Relaxed crystal structures

MnAlF5 (C2/c), relaxed in r2SCAN+U:
{"group": "C2/c", "cell": {"a": 8.399, "b": 6.172, "c": 7.17, "beta": 115.35}, "sites": [["Mn", "4e", 0, 0.5332, 0.25], ["Al", "4a", 0, 0, 0], ["F", "4e", 0, 0.9452, 0.25], ["F", "8f", -0.0152, 0.2904, 0.0226], ["F", "8f", 0.2327, 1.0236, 0.1199]]}
